Relaxed surfaces of Bi2RuTe4 (R-3m)

Miller indices refer to the conventional cell with roughly a = 4.2 Å, c = 41.8 Å. A slab's termination, or an adsorbate's site, needn't be the most stable one. Unless it was free, the lattice is the bulk crystal's, which may come from another functional.

A (0001) slab (Bi2RuTe4), relaxed in r2SCAN+rVV10:
7
Lattice="4.2138 0 0 -2.1069 3.6493 0 0 0 24.8917" pbc="T T F"
Te 0 0 7.237
Bi 0 2.433 8.997
Te 2.107 1.216 11.216
Ru 0 0 12.446
Te 0 2.433 13.675
Bi 2.107 1.216 15.895
Te 0 0 17.654
